Relaxed point defects in Zn2MgSe3 (Cmc21)

Each is one defect in a periodic cell, named by the atoms that it adds and removes. Nearby atoms may have rearranged, and its site needn't be the most stable one. Unless it was free, the lattice is the bulk crystal's, which may come from another functional.

Se in place of one Zn atom (Mg16Se49Zn31, charge +2), relaxed in r2SCAN:
96
Lattice="12.2273 7.0596 0 -12.2273 7.0596 0 0 7.0596 13.3022" pbc="T T T"
Zn -4.044 4.674 0.031
Mg -0.01 4.828 0.038
Se -10.183 8.23 0.01
Mg -6.033 8.192 0.04
Zn -2.073 8.21 0.022
Zn 2.054 8.219 0.042
Mg 6.099 8.252 0.002
Zn -4.067 11.721 0.039
Mg -0.083 11.718 0.041
Zn 4.055 4.799 0.053
Zn 10.019 8.115 0.069
Zn 4.141 11.694 0.062
Se -4.015 4.66 2.477
Se 4.001 4.681 2.487
Se -2.113 8.178 2.476
Se 2.097 8.192 2.492
Se 10.09 8.176 2.494
Se -4.016 11.708 2.485
Se 4.016 11.711 2.492
Se -0.002 4.791 2.582
Se -10.126 8.186 2.598
Se -6.111 8.3 2.58
Se 6.105 8.315 2.563
Se -0.024 11.829 2.582
Mg 6.124 5.87 3.343
Mg -0.102 2.373 3.373
Mg -6.106 5.848 3.364
Zn -2.078 5.884 3.352
Zn 2.049 5.904 3.369
Zn -4.039 9.41 3.353
Mg -0.017 9.366 3.351
Zn 4.051 9.397 3.355
Zn 8.143 9.432 3.355
Zn -8.083 9.482 3.371
Zn 2.045 12.826 3.374
Zn -2.088 12.934 3.367
Se -2.109 5.909 5.802
Se 2.095 5.908 5.817
Se -8.226 9.444 5.802
Se -4.014 9.436 5.801
Se 4.006 9.441 5.808
Se 8.211 9.441 5.803
Se -2.114 12.973 5.81
Se 2.1 12.974 5.805
Se -0.01 9.324 5.914
Se -6.114 12.848 5.9
Se 6.112 12.85 5.914
Se -0.009 16.373 5.912
Zn -2.072 8.207 6.649
Zn 2.052 8.218 6.63
Mg 6.113 8.241 6.649
Zn 4.057 11.742 6.645
Zn -8.171 11.753 6.645
Mg -0.013 4.715 6.66
Mg -6.113 8.245 6.657
Zn -4.057 11.736 6.65
Zn 8.175 11.74 6.653
Mg -0.014 11.781 6.658
Zn -2.081 15.27 6.667
Zn 2.055 15.277 6.668
Se -2.127 8.176 9.119
Se 2.098 8.191 9.116
Se -8.213 11.706 9.116
Se -4.016 11.713 9.112
Se 4 11.734 9.116
Se 8.208 11.713 9.115
Se -2.117 15.245 9.124
Se 2.1 15.25 9.119
Se -0.01 11.855 9.229
Se -6.108 15.357 9.224
Se 6.105 15.373 9.224
Se -0.019 18.891 9.234
Zn 4.063 9.423 9.845
Zn -10.172 12.933 9.845
Mg -0.023 9.391 9.861
Zn -4.064 9.42 9.962
Mg -6.112 12.901 9.964
Zn -2.088 12.946 9.972
Mg 6.116 12.918 9.965
Zn 10.137 12.939 9.967
Zn 2.051 12.955 9.967
Mg -0.011 16.427 9.975
Zn -4.052 16.481 9.97
Zn 4.048 16.465 9.972
Se -4.01 9.444 12.434
Se 4.091 9.503 12.398
Se -10.117 12.874 12.4
Se 10.099 12.942 12.438
Se -2.129 12.974 12.439
Se 2.104 12.985 12.438
Se -4.01 16.501 12.437
Se 3.983 16.505 12.441
Se -0.121 9.353 12.522
Se -6.106 12.835 12.538
Se 6.122 12.849 12.538
Se -0.002 16.361 12.543

One interstitial Zn atom (Mg16Se48Zn33, charge +2), relaxed in r2SCAN:
97
Lattice="12.2273 7.0596 0 -12.2273 7.0596 0 0 7.0596 13.3022" pbc="T T T"
Zn -4.058 4.677 0.04
Mg 0.034 4.716 0.049
Zn 4.064 4.678 0.021
Zn -10.158 8.225 0.04
Mg -6.124 8.237 0.041
Zn -2.045 8.207 0.048
Zn 2.107 8.2 0.041
Mg 6.137 8.247 0.029
Zn 10.182 8.245 0.041
Zn 4.073 11.727 0.036
Zn -4.056 11.75 0.036
Mg 0.009 11.772 0.033
Se -3.999 4.663 2.493
Se 4.035 4.663 2.468
Se -10.109 8.188 2.488
Se -2.091 8.186 2.494
Se 2.13 8.201 2.484
Se 10.139 8.2 2.493
Se -3.992 11.715 2.482
Se 4.019 11.726 2.48
Se 0.025 4.786 2.607
Se -6.105 8.32 2.59
Se 6.126 8.312 2.588
Se 0.017 11.842 2.584
Mg 0.02 2.326 3.335
Mg -6.109 5.866 3.313
Zn -2.049 5.884 3.325
Zn 2.103 5.901 3.306
Mg 6.134 5.854 3.331
Zn -8.164 9.428 3.327
Zn -4.042 9.411 3.339
Mg 0.019 9.384 3.331
Zn 4.071 9.431 3.329
Zn 8.181 9.418 3.312
Zn -2.046 12.948 3.31
Zn 2.075 12.946 3.34
Se -2.087 5.908 5.812
Se 2.207 5.958 5.771
Se -3.986 9.443 5.8
Se -8.211 9.451 5.792
Se 4.039 9.465 5.797
Se 8.232 9.452 5.807
Se -2.082 12.945 5.786
Se 2.117 12.982 5.799
Se 0.018 9.316 5.901
Se -6.068 12.852 5.9
Se 6.089 12.887 5.888
Se 0.009 16.399 5.93
Mg 0.116 4.787 6.516
Zn 8.12 11.789 6.543
Zn -2.045 8.228 6.649
Zn 2.097 8.247 6.631
Mg 6.119 8.243 6.645
Mg -6.102 8.281 6.647
Zn -8.117 11.743 6.635
Mg 0.03 11.77 6.642
Zn -2.051 15.219 6.564
Zn -4.028 11.734 6.652
Zn 4.05 11.748 6.655
Zn 2.094 15.27 6.655
Zn 10.221 10.53 8.455
Se -2.093 8.241 9.123
Se 2.106 8.205 9.109
Se -8.185 11.688 9.11
Se -4.005 11.718 9.123
Se 4.018 11.695 9.118
Se 8.216 11.719 9.125
Se 2.184 15.213 9.119
Se -2.101 15.271 9.131
Se 0.046 11.837 9.217
Se -6.152 15.336 9.216
Se 6.14 15.382 9.216
Se -0.067 18.84 9.165
Zn -4.053 9.422 10.023
Mg 0.02 9.39 10.019
Zn 4.049 9.422 10.025
Mg -6.098 12.893 10.016
Zn 2.105 12.933 10.021
Mg 6.02 12.971 10.019
Zn 4.088 16.462 10.03
Zn -2.029 12.69 10.097
Zn -9.891 13.072 10.081
Zn 10.168 13.097 10.089
Mg 0.15 16.34 10.093
Zn -4.187 16.39 10.113
Se -3.993 9.447 12.468
Se 4.013 9.435 12.467
Se -10.111 12.967 12.473
Se -2.089 12.96 12.495
Se 2.125 12.968 12.465
Se 10.13 12.985 12.497
Se -4.004 16.493 12.509
Se 4.035 16.496 12.469
Se 0.015 9.332 12.571
Se -6.106 12.849 12.568
Se 6.127 12.851 12.551
Se 0.025 16.37 12.611
